Relaxed point defects in SnGe9 (I-4m2)

Each is one defect in a periodic cell, named by the atoms that it adds and removes. Nearby atoms may have rearranged, and its site needn't be the most stable one. Unless it was free, the lattice is the bulk crystal's, which may come from another functional.

One interstitial Sn atom (Ge81Sn10, charge -3, atomic moments summing to 0.5 μB), loosely relaxed in r2SCAN+rVV10:
91
Lattice="12.1821 0 0 0 12.1821 0 6.091 6.091 14.3892" pbc="T T T"
Sn 4.049 4.036 0.016
Sn 8.125 8.177 0.022
Sn 4.081 8.128 0.071
Sn 10.872 10.542 0.328
Sn 1.084 11.834 0.841
Ge 8.117 2.02 1.548
Ge 12.194 1.93 1.571
Ge 4.049 1.964 1.586
Ge 12.172 5.974 1.617
Ge 4.049 6.062 1.635
Ge 8.098 6.103 1.595
Ge 4.135 10.218 1.62
Ge 7.996 10.249 1.619
Ge 12.242 8.943 2.478
Ge 10.148 2.044 2.937
Ge 6.085 1.998 2.958
Ge 2.02 2.135 3.006
Ge 2.026 6.097 3.044
Ge 6.083 6.062 3.023
Ge 10.124 6.06 2.991
Ge 10.053 10.137 3.025
Ge 2.119 10.209 3.023
Ge 6.047 10.072 3.086
Ge 10.14 12.216 4.335
Ge 6.097 4.017 4.398
Ge 10.143 4.041 4.383
Ge 10.101 8.074 4.423
Ge 6.075 12.164 4.391
Ge 2.03 12.26 4.377
Ge 2.066 4.095 4.453
Ge 2.117 8.121 4.472
Ge 6.078 8.059 4.476
Ge 8.129 12.189 5.75
Ge 12.148 12.204 5.741
Ge 8.12 4.042 5.803
Ge 4.086 4.057 5.843
Ge 12.169 4.067 5.79
Ge 12.184 8.087 5.762
Ge 4.036 12.2 5.777
Ge 4.091 8.035 5.9
Ge 8.099 8.053 5.856
Ge 8.123 10.163 7.139
Ge 12.13 10.158 7.102
Ge 12.152 6.087 7.201
Ge 4.041 10.165 7.152
Ge 4.039 14.192 7.203
Ge 8.114 14.191 7.186
Ge 12.136 14.215 7.179
Ge 4.092 6.041 7.298
Ge 8.088 6.046 7.255
Ge 6.09 10.221 8.5
Ge 14.148 10.16 8.486
Ge 10.132 6.078 8.615
Ge 14.176 6.064 8.592
Ge 10.134 10.155 8.559
Ge 6.077 14.181 8.564
Ge 10.118 14.234 8.62
Ge 14.168 14.208 8.57
Ge 6.097 6.061 8.698
Ge 6.093 8.234 9.891
Ge 14.143 8.156 9.899
Ge 14.154 12.152 9.919
Ge 10.116 8.131 9.977
Ge 6.081 12.184 9.979
Ge 10.13 12.18 9.977
Ge 6.056 16.154 9.991
Ge 14.15 16.222 9.983
Ge 10.084 16.269 10.056
Ge 16.2 8.208 11.203
Ge 16.177 12.165 11.3
Ge 12.159 8.127 11.354
Ge 8.071 8.176 11.355
Ge 8.113 12.213 11.401
Ge 12.157 12.199 11.378
Ge 8.017 16.305 11.441
Ge 12.143 16.272 11.418
Ge 16.19 16.277 11.351
Ge 16.712 6.227 12.547
Ge 7.236 6.206 12.597
Ge 16.209 10.156 12.699
Ge 16.192 14.181 12.703
Ge 12.211 6.135 12.813
Ge 8.114 10.179 12.777
Ge 12.151 10.162 12.757
Ge 12.175 14.222 12.798
Ge 8.168 14.255 12.798
Sn 9.971 6.084 14.237
Sn 14.432 6.139 14.234
Sn 18.229 10.037 14.339
Sn 6.082 14.061 14.3
Sn 14.197 10.172 14.352

One interstitial Ge atom (Ge82Sn9, charge -2), loosely relaxed in r2SCAN+rVV10:
91
Lattice="12.1821 0 0 0 12.1821 0 6.091 6.091 14.3892" pbc="T T T"
Sn 12.174 4.113 0.029
Sn 4.012 0.056 0.069
Sn 8.147 0.052 0.058
Sn 4.001 3.996 0.066
Sn 8.138 3.996 0.054
Sn 12.176 12.105 0.059
Ge 1.485 2.015 0.776
Ge 10.701 2.017 0.781
Ge 4.069 6.086 1.605
Ge 8.118 6.084 1.602
Ge 12.192 6.118 1.648
Ge 4.069 10.155 1.613
Ge 8.124 10.15 1.606
Ge 12.193 10.096 1.664
Ge 4.214 2.025 1.78
Ge 8.021 2.025 1.774
Ge 2.055 6.114 3.013
Ge 6.093 6.09 3.016
Ge 10.137 6.11 3.004
Ge 2.056 10.13 3.027
Ge 6.097 10.148 3.019
Ge 10.137 10.125 3.017
Ge 2.099 2.032 3.083
Ge 10.137 2.027 3.09
Ge 6.115 2.03 3.206
Ge 2.057 4.091 4.413
Ge 10.15 4.091 4.412
Ge 2.047 8.121 4.438
Ge 6.093 8.12 4.423
Ge 10.139 8.118 4.432
Ge 2.049 12.16 4.423
Ge 10.153 12.151 4.425
Ge 6.097 4.109 4.493
Ge 6.097 12.134 4.494
Ge 4.045 4.099 5.849
Ge 8.143 4.095 5.846
Ge 12.188 4.103 5.781
Ge 4.067 8.119 5.838
Ge 8.114 8.12 5.837
Ge 12.181 8.12 5.809
Ge 4.046 12.142 5.847
Ge 8.139 12.143 5.848
Ge 12.186 12.144 5.792
Ge 12.18 14.222 7.105
Ge 8.127 6.11 7.25
Ge 12.182 6.108 7.215
Ge 12.188 10.14 7.218
Ge 4.042 14.215 7.18
Ge 8.136 14.213 7.187
Ge 4.052 6.11 7.251
Ge 4.058 10.134 7.256
Ge 8.13 10.134 7.255
Ge 6.082 14.212 8.543
Ge 10.197 14.218 8.538
Ge 14.163 14.217 8.533
Ge 6.088 6.098 8.635
Ge 10.163 6.113 8.631
Ge 14.196 6.117 8.633
Ge 6.093 10.134 8.64
Ge 10.169 10.131 8.631
Ge 14.2 10.129 8.635
Ge 10.182 12.212 9.95
Ge 14.173 16.22 9.949
Ge 6.092 8.12 10.048
Ge 6.082 12.215 9.956
Ge 14.17 12.213 9.952
Ge 6.081 16.209 9.961
Ge 10.173 16.221 9.953
Ge 10.158 8.125 10.062
Ge 14.208 8.126 10.069
Ge 8.139 12.222 11.301
Ge 16.199 12.211 11.305
Ge 8.135 16.221 11.312
Ge 16.199 16.213 11.311
Ge 8.113 8.127 11.447
Ge 16.239 8.121 11.448
Ge 12.171 12.176 11.403
Ge 12.171 16.264 11.396
Ge 12.179 8.13 11.468
Ge 8.103 10.249 12.744
Ge 16.23 10.238 12.743
Ge 8.128 14.219 12.737
Ge 16.227 14.212 12.733
Ge 8.099 6.017 12.763
Ge 16.247 6.008 12.757
Ge 12.169 6.089 12.848
Ge 12.177 14.224 12.771
Ge 12.157 10.171 12.852
Sn 6.087 14.201 14.354
Sn 10.143 14.212 14.381
Sn 14.213 14.208 14.378

One interstitial Ge atom (Ge82Sn9, charge -4), loosely relaxed in r2SCAN+rVV10:
91
Lattice="12.1821 0 0 0 12.1821 0 6.091 6.091 14.3892" pbc="T T T"
Sn 8.119 8.172 0.003
Sn 4.028 8.144 0.053
Ge 10.921 10.598 0.388
Sn 0.969 11.783 0.922
Ge 8.117 1.985 1.537
Ge 12.136 6.103 1.543
Ge 12.179 1.941 1.584
Ge 4.033 1.966 1.569
Ge 4.025 6.071 1.617
Ge 8.09 6.098 1.581
Ge 4.11 10.233 1.609
Ge 8.066 10.241 1.606
Ge 12.292 9.069 2.496
Ge 6.078 1.99 2.94
Ge 10.134 2.07 2.946
Ge 2.014 2.146 2.996
Ge 1.984 6.123 3.006
Ge 6.067 6.063 3.003
Ge 10.116 6.081 2.984
Ge 6.066 10.067 3.024
Ge 10.128 10.157 2.97
Ge 2.157 10.246 3.084
Ge 10.143 12.215 4.31
Ge 6.085 4.015 4.385
Ge 2.045 4.118 4.421
Ge 10.139 4.065 4.377
Ge 10.037 8.107 4.406
Ge 6.071 12.147 4.367
Ge 2.062 12.299 4.396
Ge 2.093 8.117 4.469
Ge 6.054 8.071 4.456
Ge 12.14 8.091 5.732
Ge 8.13 12.17 5.73
Ge 12.156 12.196 5.718
Ge 8.112 4.045 5.795
Ge 4.065 4.07 5.823
Ge 12.165 4.076 5.786
Ge 4.058 12.208 5.797
Ge 4.074 8.038 5.891
Ge 8.064 8.033 5.858
Ge 8.103 10.147 7.144
Ge 12.131 10.152 7.089
Ge 12.142 6.101 7.192
Ge 4.04 10.161 7.164
Ge 4.052 14.21 7.204
Ge 8.117 14.18 7.169
Ge 12.144 14.205 7.159
Ge 4.075 6.045 7.294
Ge 8.058 6.039 7.265
Ge 14.14 10.144 8.494
Ge 6.079 10.187 8.534
Ge 10.132 10.156 8.549
Ge 10.12 6.078 8.607
Ge 14.16 6.065 8.598
Ge 6.09 14.191 8.573
Ge 10.129 14.231 8.602
Ge 14.169 14.207 8.564
Ge 6.074 6.046 8.708
Ge 14.169 8.145 9.925
Ge 6.063 8.196 9.938
Ge 14.14 12.143 9.916
Ge 10.134 8.135 9.969
Ge 6.055 12.175 9.98
Ge 10.104 12.184 9.979
Ge 6.052 16.154 10.014
Ge 14.161 16.218 9.987
Ge 10.111 16.261 10.042
Ge 16.195 8.082 11.301
Ge 8.086 8.161 11.332
Ge 16.149 12.105 11.308
Ge 12.171 8.109 11.365
Ge 8.079 12.209 11.414
Ge 12.137 12.203 11.379
Ge 16.188 16.247 11.365
Ge 8.055 16.289 11.416
Ge 12.16 16.283 11.429
Ge 16.877 6.095 12.648
Ge 7.601 6.177 12.711
Ge 16.201 10.098 12.706
Ge 16.161 14.129 12.652
Ge 8.069 10.157 12.77
Ge 12.144 10.157 12.753
Ge 12.147 14.229 12.806
Ge 8.104 14.26 12.799
Ge 12.285 6.133 12.85
Sn 10.023 6.089 14.22
Sn 14.553 6.103 14.24
Sn 18.166 14.279 14.286
Sn 10.113 10.128 14.384
Sn 14.187 10.148 14.358
Sn 18.201 10.075 14.373

One interstitial Ge atom (Ge82Sn9, charge -1, atomic moments summing to 0.5 μB), loosely relaxed in r2SCAN+rVV10:
91
Lattice="12.1821 0 0 0 12.1821 0 6.091 6.091 14.3892" pbc="T T T"
Sn 4.06 8.116 0.004
Sn 8.118 8.116 0.001
Sn 4.05 0.037 0.065
Sn 8.124 0.044 0.061
Sn 4.032 4.009 0.062
Sn 8.125 4.002 0.058
Ge 1.425 2.021 0.731
Ge 10.756 2.018 0.739
Ge 4.072 6.086 1.619
Ge 8.114 6.083 1.612
Ge 4.074 10.146 1.624
Ge 8.119 10.147 1.616
Ge 12.188 6.113 1.659
Ge 12.189 10.1 1.673
Ge 4.169 2.023 1.766
Ge 8.043 2.023 1.772
Ge 2.053 6.105 3.021
Ge 6.095 6.086 3.028
Ge 10.133 6.102 3.014
Ge 2.055 10.134 3.031
Ge 6.098 10.146 3.031
Ge 10.133 10.135 3.025
Ge 2.058 2.023 3.069
Ge 10.158 2.022 3.076
Ge 6.101 2.025 3.171
Ge 2.047 4.081 4.416
Ge 10.154 4.083 4.416
Ge 2.045 8.12 4.436
Ge 6.095 8.118 4.429
Ge 10.144 8.119 4.43
Ge 2.04 12.161 4.43
Ge 10.158 12.156 4.432
Ge 6.095 4.091 4.482
Ge 6.094 12.144 4.485
Ge 4.047 4.085 5.84
Ge 8.139 4.084 5.838
Ge 12.186 4.097 5.793
Ge 4.067 8.118 5.835
Ge 8.119 8.121 5.834
Ge 12.182 8.121 5.811
Ge 12.185 12.147 5.81
Ge 4.049 12.151 5.843
Ge 8.134 12.157 5.843
Ge 12.182 14.222 7.131
Ge 4.053 6.102 7.241
Ge 8.128 6.105 7.239
Ge 12.183 6.107 7.217
Ge 4.055 10.137 7.247
Ge 8.129 10.139 7.244
Ge 12.185 10.136 7.225
Ge 4.048 14.214 7.191
Ge 8.134 14.216 7.195
Ge 14.174 14.218 8.549
Ge 6.09 6.093 8.627
Ge 10.159 6.107 8.626
Ge 14.201 6.107 8.627
Ge 6.092 10.142 8.631
Ge 10.161 10.137 8.629
Ge 14.202 10.134 8.632
Ge 6.086 14.215 8.56
Ge 10.188 14.219 8.553
Ge 6.091 8.12 10.035
Ge 10.154 8.124 10.047
Ge 6.084 12.211 9.969
Ge 10.177 12.21 9.962
Ge 14.172 12.211 9.96
Ge 6.085 16.221 9.978
Ge 10.171 16.228 9.968
Ge 14.18 16.224 9.964
Ge 14.206 8.123 10.05
Ge 8.139 12.232 11.323
Ge 16.203 12.23 11.32
Ge 8.137 16.222 11.339
Ge 16.207 16.214 11.334
Ge 8.114 8.131 11.439
Ge 16.24 8.129 11.437
Ge 12.173 12.18 11.406
Ge 12.174 16.256 11.402
Ge 12.178 8.129 11.451
Ge 8.144 10.24 12.743
Ge 16.195 10.238 12.736
Ge 8.144 6.036 12.768
Ge 16.207 6.029 12.755
Ge 12.177 6.092 12.83
Ge 12.169 10.164 12.838
Ge 8.131 14.223 12.763
Ge 12.179 14.221 12.781
Ge 16.229 14.22 12.759
Sn 6.077 10.27 14.341
Sn 6.089 14.2 14.373
Sn 18.264 18.132 14.37

One interstitial Ge atom (Ge82Sn9, charge -3, atomic moments summing to 0.5 μB), loosely relaxed in r2SCAN+rVV10:
91
Lattice="12.1821 0 0 0 12.1821 0 6.091 6.091 14.3892" pbc="T T T"
Sn 4.042 8.139 0.036
Ge 10.93 10.429 0.477
Sn 0.926 11.768 0.884
Ge 8.099 2.001 1.543
Ge 12.168 1.924 1.591
Ge 4.028 1.997 1.58
Ge 12.158 6.033 1.578
Ge 4.036 6.077 1.61
Ge 8.095 6.096 1.577
Ge 4.109 10.22 1.592
Ge 8.018 10.228 1.578
Ge 12.272 9.024 2.49
Ge 6.072 2.012 2.948
Ge 10.122 2.056 2.944
Ge 2.005 2.123 3.001
Ge 2.012 6.112 3.019
Ge 6.074 6.078 2.997
Ge 10.119 6.064 2.981
Ge 6.05 10.115 3.021
Ge 10.043 10.137 2.97
Ge 2.147 10.249 3.038
Ge 10.132 12.206 4.317
Ge 6.081 4.036 4.384
Ge 10.132 4.05 4.382
Ge 2.047 4.102 4.424
Ge 6.068 8.094 4.433
Ge 10.09 8.09 4.403
Ge 6.066 12.177 4.378
Ge 2.063 12.277 4.4
Ge 2.107 8.131 4.458
Ge 8.119 12.179 5.746
Ge 12.154 12.198 5.72
Ge 4.066 4.072 5.823
Ge 8.106 4.051 5.794
Ge 12.164 4.074 5.783
Ge 8.082 8.06 5.83
Ge 12.171 8.1 5.753
Ge 4.056 12.211 5.809
Ge 4.085 8.055 5.875
Ge 8.101 10.151 7.149
Ge 12.137 10.165 7.101
Ge 8.069 6.058 7.24
Ge 12.148 6.097 7.192
Ge 4.048 10.163 7.168
Ge 4.056 14.22 7.211
Ge 8.108 14.197 7.179
Ge 12.147 14.21 7.157
Ge 4.076 6.057 7.276
Ge 6.081 10.177 8.546
Ge 10.131 10.162 8.547
Ge 14.148 10.153 8.495
Ge 10.121 6.081 8.599
Ge 14.169 6.074 8.591
Ge 6.084 14.219 8.594
Ge 10.13 14.23 8.591
Ge 14.173 14.218 8.564
Ge 6.081 6.063 8.68
Ge 14.166 8.152 9.917
Ge 14.147 12.155 9.912
Ge 10.119 8.138 9.959
Ge 6.041 8.184 9.955
Ge 6.06 12.183 9.972
Ge 10.109 12.188 9.972
Ge 6.051 16.199 10.036
Ge 14.183 16.229 9.988
Ge 10.116 16.256 10.023
Ge 12.159 8.127 11.343
Ge 16.171 8.07 11.315
Ge 8.073 8.155 11.328
Ge 16.161 12.117 11.302
Ge 8.083 12.209 11.4
Ge 12.142 12.199 11.366
Ge 8.077 16.3 11.412
Ge 12.164 16.273 11.402
Ge 16.186 16.295 11.41
Ge 16.16 14.146 12.643
Ge 16.201 10.102 12.697
Ge 12.146 10.161 12.747
Ge 12.247 6.134 12.79
Ge 16.721 6.14 12.808
Ge 7.827 6.172 12.775
Ge 8.075 10.157 12.762
Ge 12.156 14.225 12.785
Ge 8.117 14.262 12.786
Sn 14.421 6.117 14.246
Sn 10.094 6.108 14.265
Sn 14.191 10.152 14.348
Sn 18.18 14.146 14.274
Sn 18.208 10.04 14.357
Sn 10.117 10.14 14.374
Sn 14.212 14.251 14.379

Sn in place of one Ge atom (Ge80Sn10, charge -2), loosely relaxed in r2SCAN+rVV10:
90
Lattice="12.1821 0 0 0 12.1821 0 6.091 6.091 14.3892" pbc="T T T"
Sn 8.16 0.013 0.017
Sn 4.051 4.033 0.039
Sn 8.112 4.053 0.038
Sn 4.06 8.117 0.004
Sn 4.093 12.175 0.025
Ge 4.064 2.004 1.643
Ge 8.082 2.023 1.642
Sn 12.159 2.018 1.582
Ge 4.087 6.088 1.614
Ge 8.144 6.11 1.615
Ge 12.202 6.077 1.609
Ge 4.079 10.138 1.617
Ge 12.194 10.104 1.607
Ge 8.137 10.161 1.615
Ge 6.073 1.997 3.035
Ge 2.056 6.08 2.995
Ge 6.111 6.065 3.007
Ge 10.173 6.099 3.001
Ge 2.047 10.131 3.004
Ge 6.105 10.11 3.018
Ge 10.169 10.16 3.004
Ge 2.088 2.003 3.08
Ge 10.06 2.027 3.074
Ge 6.11 4.047 4.418
Ge 2.072 4.063 4.429
Ge 10.159 4.082 4.427
Ge 2.027 8.102 4.41
Ge 6.077 8.087 4.418
Ge 10.144 8.129 4.402
Ge 2.047 12.134 4.44
Ge 6.075 12.138 4.418
Ge 10.127 12.162 4.437
Ge 4.093 4.077 5.825
Ge 8.129 4.052 5.824
Ge 12.204 4.066 5.801
Ge 4.055 8.113 5.816
Ge 8.113 8.086 5.81
Ge 12.176 8.103 5.802
Ge 8.096 12.133 5.824
Ge 4.062 12.157 5.835
Ge 12.177 12.166 5.804
Ge 4.045 6.094 7.225
Ge 8.092 6.067 7.219
Ge 12.161 6.081 7.205
Ge 4.074 10.135 7.23
Ge 8.115 10.109 7.219
Ge 12.184 10.134 7.199
Ge 4.076 14.215 7.207
Ge 8.127 14.188 7.196
Ge 12.188 14.211 7.176
Ge 6.073 6.101 8.622
Ge 10.13 6.065 8.605
Ge 14.184 6.057 8.614
Ge 10.153 10.125 8.598
Ge 14.208 10.121 8.603
Ge 6.099 10.158 8.618
Ge 6.107 14.227 8.602
Ge 10.164 14.185 8.581
Ge 14.207 14.188 8.58
Ge 6.111 8.137 10.02
Ge 10.179 8.098 10.005
Ge 14.209 8.095 10.005
Ge 6.085 12.197 9.994
Ge 10.156 12.161 9.985
Ge 14.18 12.17 9.973
Ge 6.069 16.245 10.001
Ge 10.142 16.2 9.979
Ge 14.169 16.2 9.987
Ge 8.153 8.13 11.404
Ge 12.196 8.123 11.421
Ge 16.247 8.096 11.392
Ge 8.134 12.195 11.378
Ge 12.177 12.177 11.406
Ge 16.208 12.159 11.357
Ge 8.117 16.233 11.373
Ge 12.153 16.239 11.401
Ge 16.197 16.2 11.375
Ge 16.171 10.142 12.746
Ge 8.182 6.079 12.761
Ge 12.216 6.091 12.807
Ge 16.24 6.053 12.756
Ge 12.171 10.149 12.813
Ge 8.144 10.173 12.764
Ge 8.123 14.216 12.78
Ge 12.179 14.209 12.792
Ge 16.219 14.175 12.769
Sn 6.058 10.232 14.283
Sn 6.12 18.147 14.307
Sn 14.21 14.228 14.388
Sn 18.257 14.186 14.376

One interstitial Ge atom (Ge163Sn18, charge +2), relaxed in r2SCAN+rVV10:
181
Lattice="-12.1821 -12.1821 0 -2.0303 -10.1517 14.3892 -16.2428 8.1214 0" pbc="T T T"
Sn -24.354 -4.057 0.002
Sn -8.137 -4.069 0.006
Sn -8.132 0.008 0.002
Sn -12.172 4.046 0.004
Ge -18.28 6.078 0.005
Ge -16.246 -10.109 1.645
Ge -12.179 -10.109 1.645
Ge -24.33 -6.096 1.601
Ge -20.291 -6.091 1.609
Ge -16.239 -6.091 1.612
Ge -12.18 -6.088 1.613
Ge -8.123 -6.098 1.615
Ge -24.363 -2.028 1.612
Ge -20.305 -2.034 1.611
Ge -16.246 -2.04 1.611
Ge -12.193 -2.035 1.61
Ge -8.156 -2.028 1.603
Ge -20.304 1.985 1.648
Ge -16.235 1.984 1.645
Ge -12.177 2.018 1.614
Ge -8.123 2.038 1.61
Ge -16.125 6.09 1.648
Ge -4.171 -2.034 1.655
Ge -18.29 -10.143 3.009
Ge -14.215 -10.138 3.013
Ge -10.139 -10.146 3.008
Ge -22.315 -6.094 3
Ge -18.269 -6.089 2.996
Ge -14.212 -6.09 2.993
Ge -10.154 -6.088 2.998
Ge -6.106 -6.101 3.011
Ge -22.335 -2.032 2.995
Ge -18.276 -2.033 2.992
Ge -14.218 -2.035 2.995
Ge -10.174 -2.029 3
Ge -2.028 -2.033 3.01
Ge -18.27 2.015 3.013
Ge -14.195 2.019 3.012
Ge -10.15 2.029 2.999
Ge -26.291 -6.094 3.071
Ge -6.194 -2.031 3.07
Ge -18.284 -12.16 4.426
Ge -14.209 -12.168 4.405
Ge -10.135 -12.163 4.427
Ge -26.377 -8.144 4.428
Ge -22.327 -8.124 4.401
Ge -18.273 -8.111 4.409
Ge -14.211 -8.107 4.411
Ge -10.15 -8.114 4.408
Ge -6.093 -8.132 4.411
Ge -22.328 -4.061 4.399
Ge -18.272 -4.059 4.399
Ge -14.212 -4.062 4.398
Ge -10.158 -4.058 4.4
Ge -6.107 -4.082 4.428
Ge -2.029 -4.079 4.407
Ge -18.274 -0.017 4.413
Ge -14.212 -0.015 4.409
Ge -10.154 0 4.401
Ge -20.32 -12.176 5.808
Ge -16.243 -12.191 5.795
Ge -12.177 -12.185 5.797
Ge -28.423 -8.112 5.796
Ge -24.346 -8.127 5.809
Ge -20.303 -8.119 5.797
Ge -16.246 -8.121 5.797
Ge -12.181 -8.119 5.796
Ge -8.123 -8.118 5.801
Ge -24.346 -4.055 5.807
Ge -20.302 -4.06 5.791
Ge -16.243 -4.06 5.789
Ge -12.187 -4.06 5.791
Ge -8.145 -4.059 5.806
Ge -4.065 -4.054 5.796
Ge -20.307 -0.001 5.798
Ge -16.243 -0.003 5.797
Ge -12.184 -0.004 5.793
Ge -16.243 -14.213 7.202
Ge -12.183 -14.209 7.201
Ge -24.366 -10.161 7.196
Ge -16.235 -10.155 7.19
Ge -20.308 -10.144 7.202
Ge -12.18 -10.149 7.193
Ge -8.118 -10.146 7.205
Ge -24.364 -6.089 7.201
Ge -20.301 -6.087 7.195
Ge -16.237 -6.086 7.195
Ge -12.182 -6.087 7.193
Ge -8.137 -6.087 7.198
Ge -4.059 -6.09 7.193
Ge -20.302 -2.033 7.196
Ge -16.235 -2.034 7.196
Ge -12.179 -2.032 7.195
Ge -8.124 -2.027 7.203
Ge -16.241 2.031 7.191
Ge -18.276 -14.212 8.591
Ge -14.213 -14.208 8.592
Ge -10.152 -14.214 8.589
Ge -26.395 -10.152 8.585
Ge -22.342 -10.166 8.586
Ge -18.27 -10.17 8.575
Ge -14.21 -10.156 8.585
Ge -10.153 -10.151 8.587
Ge -6.085 -10.143 8.589
Ge -22.33 -6.093 8.585
Ge -18.273 -6.092 8.583
Ge -14.211 -6.092 8.585
Ge -10.163 -6.086 8.591
Ge -6.097 -6.068 8.572
Ge -2.027 -6.07 8.576
Ge -18.274 -2.027 8.584
Ge -14.209 -2.028 8.587
Ge -10.155 -2.031 8.593
Ge -18.275 -16.238 9.994
Ge -14.211 -16.235 9.993
Ge -26.384 -12.18 9.985
Ge -22.333 -12.187 9.997
Ge -18.272 -12.184 9.995
Ge -14.212 -12.179 9.994
Ge -10.165 -12.181 9.985
Ge -26.402 -8.124 9.987
Ge -22.359 -8.132 9.967
Ge -18.247 -8.133 9.964
Ge -14.203 -8.123 9.982
Ge -10.164 -8.118 9.983
Ge -6.105 -8.101 9.968
Ge -22.351 -4.058 9.985
Ge -18.253 -4.059 9.986
Ge -14.198 -4.061 9.982
Ge -10.153 -4.06 9.994
Ge -18.253 0.015 9.965
Ge -20.301 -8.23 11.305
Ge -4.059 -8.014 11.315
Ge -20.306 -16.247 11.384
Ge -16.244 -16.214 11.379
Ge -12.185 -16.239 11.386
Ge -28.417 -12.164 11.371
Ge -24.363 -12.184 11.387
Ge -20.304 -12.208 11.385
Ge -16.243 -12.175 11.385
Ge -12.186 -12.181 11.391
Ge -8.134 -12.18 11.373
Ge -24.374 -8.134 11.378
Ge -16.234 -8.135 11.373
Ge -12.184 -8.122 11.387
Ge -8.131 -8.106 11.368
Ge -20.303 -4.056 11.369
Ge -16.229 -4.056 11.373
Ge -12.181 -4.06 11.389
Ge -8.161 -10.145 12.746
Ge -4.056 -10.036 12.742
Ge -20.299 -6.206 12.735
Ge -16.201 -6.093 12.745
Ge -16.203 -2.022 12.748
Ge -12.176 -18.27 12.779
Ge -16.24 -18.232 12.785
Ge -24.36 -14.213 12.781
Ge -20.304 -14.227 12.785
Ge -16.243 -14.197 12.784
Ge -12.188 -14.212 12.782
Ge -8.165 -14.213 12.751
Ge -24.37 -10.154 12.781
Ge -20.303 -10.187 12.788
Ge -12.185 -10.15 12.781
Ge -16.236 -10.15 12.783
Ge -12.181 -6.091 12.779
Ge -8.128 -6.092 12.777
Sn -14.138 -22.258 14.386
Sn -18.28 -18.264 14.373
Sn -14.206 -18.26 14.378
Sn -10.153 -18.275 14.386
Sn -22.333 -14.216 14.385
Sn -18.275 -14.218 14.382
Sn -14.217 -14.214 14.385
Sn -22.342 -10.164 14.376
Sn -18.267 -10.168 14.379
Sn -14.211 -10.159 14.387
Sn -6.161 -10.077 14.383
Sn -22.408 -6.174 14.383
Sn -18.197 -6.172 14.383
Sn -10.154 -6.088 14.383
